Relaxed structures: P-1 HfZrO4(101) [baddeleyite (-101)] on Pbcm CaNb2O4(011)

2 cells of HfZrO4(101) on 1 of CaNb2O4(011), with [010] along [100]; the film is strained by −1.8% and −2.8% in the plane and +2.9% along its normal. The learned potential PET-MAD placed the film on the substrate, for up to three pairs of terminations. DFT then relaxed up to 6 Å on each side of the interface, with the rest of the substrate held and the rest of the film rigid, and the same atoms of each slab alone.

The interface (Ca18Hf20Nb36O152Zr20), relaxed in r2SCAN+rVV10:
246
Lattice="5.0485 0 0 0 13.2335 0 0 0 57.6" pbc="T T F"
Nb 1.052 8.273 6.732
O 2.551 9.468 6.987
O 2.396 2.607 7.083
O 4.961 6.601 7.202
O 0.094 13.199 7.389
Ca 4.145 11.046 7.701
Nb 1.603 1.139 7.904
Ca 3.916 4.113 7.872
Nb 3.308 7.687 7.925
O 0.011 8.864 8.447
O 2.623 12.652 8.485
O 0.068 2.28 8.607
O 2.511 5.844 8.567
Nb 4.295 0.459 9.24
Nb 0.798 6.939 9.155
O 2.594 1.583 9.727
O 2.465 8.124 9.755
O 0.041 11.792 9.829
O 5.008 5.131 9.889
Ca 0.986 2.998 10.547
Nb 3.324 6.325 10.485
Ca 0.951 9.709 10.506
Nb 1.746 12.972 10.463
O 5.015 7.542 11.043
O 0.053 0.903 11.133
O 2.48 4.555 11.227
O 2.567 11.141 11.182
Nb 0.813 5.731 11.804
Nb 4.241 12.262 11.759
O 2.592 0.203 12.344
O 2.487 6.858 12.363
O 5.01 3.856 12.483
O 0.039 10.449 12.532
Ca 4.082 1.771 13.114
Nb 3.311 5.041 13.095
Ca 4.082 8.311 13.076
Nb 1.738 11.658 13.095
O 5.01 6.226 13.707
O 0.039 12.867 13.658
O 2.487 3.224 13.827
O 2.592 9.879 13.846
Nb 0.804 4.359 14.384
Nb 4.245 11.056 14.423
O 2.457 5.536 14.962
O 2.561 12.191 14.98
O 5.01 2.548 15.149
O 0.039 9.188 15.1
Ca 0.966 0.41 15.693
Nb 3.311 3.757 15.712
Ca 0.966 7.104 15.731
Nb 1.738 10.373 15.712
O 5.01 4.966 16.276
O 0.039 11.559 16.324
O 2.561 8.556 16.444
O 2.457 1.978 16.463
Nb 0.804 3.154 17.041
Nb 4.245 9.691 17.001
O 2.487 4.289 17.598
O 2.592 10.868 17.579
O 5.01 1.287 17.718
O 0.039 7.88 17.766
Nb 3.311 2.472 18.329
Ca 4.082 5.742 18.311
Nb 1.738 9.089 18.329
Ca 4.082 12.436 18.348
O 5.01 3.657 18.941
O 0.039 10.298 18.893
O 2.487 0.655 19.061
O 2.592 7.31 19.08
Nb 0.804 1.79 19.618
Nb 4.245 8.486 19.658
O 2.457 2.966 20.196
O 2.561 9.621 20.215
O 0.039 6.619 20.335
O 5.01 13.212 20.383
Nb 3.311 1.188 20.947
Nb 1.738 7.804 20.947
Ca 0.966 11.074 20.928
Ca 0.966 4.534 20.965
O 5.01 2.397 21.51
O 0.039 8.989 21.558
O 2.561 5.987 21.679
O 2.457 12.642 21.697
Nb 4.245 7.122 22.236
Nb 0.804 0.585 22.275
O 2.487 1.72 22.832
O 2.592 8.299 22.813
O 0.039 5.311 23.001
O 5.01 11.951 22.952
Ca 4.082 3.173 23.545
Nb 1.738 6.52 23.564
Ca 4.082 9.867 23.583
Nb 3.311 13.136 23.564
O 0.039 7.729 24.127
O 5.01 1.088 24.176
O 2.592 4.741 24.314
O 2.487 11.319 24.296
Nb 0.807 12.459 24.847
Nb 4.238 5.908 24.905
O 2.461 0.394 25.426
O 2.559 7.056 25.455
O 0.015 4.048 25.573
O 5.013 10.647 25.612
Ca 0.979 8.502 26.112
Ca 0.985 2 26.175
Nb 1.716 5.237 26.191
Nb 3.313 11.856 26.174
O 5.022 13.053 26.734
O 0.029 6.43 26.792
O 2.526 3.441 26.897
O 2.454 10.069 26.904
Nb 4.205 4.513 27.531
Nb 0.809 11.255 27.497
O 2.546 5.706 28.072
O 2.526 12.367 28.067
O 0.122 2.732 28.154
O 5.02 9.39 28.16
Ca 4.266 0.709 28.74
Ca 4.108 7.298 28.654
Nb 1.718 3.922 28.782
Nb 3.303 10.534 28.756
O 2.551 2.09 29.363
O 4.944 11.691 29.404
O 4.89 5.271 29.518
O 2.447 8.727 29.484
Nb 0.749 9.873 30.034
O 2.304 4.259 30.724
O 2.456 10.917 30.686
O 0.057 7.953 30.921
Hf 3.85 5.354 31.25
Hf 3.034 2.265 31.254
Hf 3.371 8.941 31.34
O 4.53 0.751 31.394
O 2.069 0.399 31.481
O 2.662 7.002 31.567
Hf 3.506 12.269 31.807
O 4.507 3.564 31.932
O 4.764 10.505 31.867
O 1.917 9.207 32.733
O 1.809 2.544 32.798
Zr 1.187 7.216 33.009
Zr 0.977 0.662 33.171
O 4.653 5.804 33.227
O 2.062 5.283 33.426
O 2.106 11.912 33.357
O 4.596 12.358 33.627
Zr 0.562 3.88 33.67
Zr 0.634 10.426 33.762
O 4.729 8.582 33.97
O 4.752 1.973 34.162
O 2.32 0.802 34.725
O 2.292 7.456 34.705
Hf 3.062 5.544 35.182
Hf 3.116 12.167 35.231
O 2.061 3.585 35.387
O 2.095 10.207 35.371
O 4.551 4.112 35.556
O 4.575 10.626 35.608
Hf 3.51 2.126 35.748
Hf 3.546 8.703 35.724
O 4.235 0.226 36.322
O 4.235 6.843 36.322
O 1.723 5.735 36.664
O 1.723 12.351 36.664
Zr 1.024 3.84 37.245
Zr 1.024 10.456 37.245
O 2.06 1.888 37.393
O 2.06 8.505 37.393
O 4.6 2.352 37.657
O 4.6 8.969 37.657
Zr 0.588 0.401 37.802
Zr 0.588 7.018 37.802
O 4.938 5.125 38.383
O 4.938 11.742 38.383
O 2.424 4.017 38.725
O 2.424 10.633 38.725
Hf 3.124 2.115 39.274
Hf 3.124 8.732 39.274
O 2.103 0.164 39.428
O 2.103 6.781 39.428
O 4.567 0.634 39.707
O 4.567 7.251 39.707
Hf 3.547 5.301 39.859
Hf 3.547 11.918 39.859
O 4.247 3.4 40.407
O 4.247 10.017 40.407
O 1.735 2.292 40.749
O 1.735 8.909 40.749
Zr 1.037 0.397 41.331
Zr 1.037 7.014 41.331
O 2.072 5.062 41.479
O 2.072 11.679 41.479
O 4.613 5.527 41.742
O 4.613 12.144 41.742
Zr 0.6 3.575 41.888
Zr 0.6 10.192 41.888
O 4.95 1.683 42.468
O 4.95 8.3 42.468
O 2.436 0.574 42.81
O 2.436 7.191 42.81
Hf 3.136 5.29 43.359
Hf 3.136 11.906 43.359
O 2.116 3.339 43.513
O 2.116 9.956 43.513
O 4.579 3.809 43.792
O 4.579 10.426 43.792
Hf 3.56 1.859 43.944
Hf 3.56 8.476 43.944
O 4.26 6.575 44.492
O 4.26 13.192 44.492
O 1.747 5.467 44.835
O 1.747 12.084 44.835
Zr 1.037 3.596 45.445
Zr 1.037 10.213 45.445
O 2.085 1.649 45.567
O 2.085 8.265 45.567
O 4.633 2.073 45.82
O 4.633 8.689 45.82
Zr 0.612 0.12 45.975
Zr 0.612 6.736 45.975
O 4.903 4.893 46.538
O 4.903 11.51 46.538
O 2.371 3.744 47.013
O 2.371 10.361 47.013
Hf 3.157 1.851 47.408
Hf 3.157 8.468 47.408
O 2.136 6.562 47.579
O 2.136 13.179 47.579
O 4.628 0.393 47.957
O 4.628 7.01 47.957
Hf 3.539 5.06 48.156
Hf 3.539 11.676 48.156
O 4.433 3.126 48.45
O 4.433 9.743 48.45
O 2.028 2.006 49.073
O 2.028 8.623 49.073
Zr 0.959 0.142 49.511
Zr 0.959 6.759 49.511
O 2.095 4.958 49.694
O 2.095 11.575 49.694
Zr 0.702 3.33 49.875
O 4.684 5.229 49.895
Zr 0.702 9.947 49.875
O 4.684 11.846 49.895
O 0.292 1.582 50.79
O 0.292 8.198 50.79
